Relaxed structures: AgAl with Sb on 2 of 10 Al sites

The cell and atoms relaxed within their starting symmetry. The learned potential PET-MAD chose the sites of any additives.

The crystal (Ag10Al8Sb2), relaxed in r2SCAN:
{"group": "P-1", "cell": {"a": 5.211, "b": 8.087, "c": 9.575, "alpha": 104.08, "beta": 100.7, "gamma": 108.7}, "sites": [["Ag", "2i", 0.0151, 0.7456, 0.3676], ["Ag", "2i", 0.1626, 0.151, 0.3718], ["Ag", "2i", 0.1986, 0.6438, 0.6301], ["Ag", "2i", 0.3997, 0.0614, 0.6266], ["Ag", "2i", 0.4126, 0.5508, 0.3706], ["Al", "2i", 0.0178, 0.2829, 0.1312], ["Al", "2i", 0.2046, 0.6446, 0.1259], ["Al", "2i", 0.2138, 0.1771, 0.8695], ["Al", "2i", 0.3902, 0.5431, 0.8737], ["Sb", "2i", 0.3589, 0.0481, 0.1252]]}
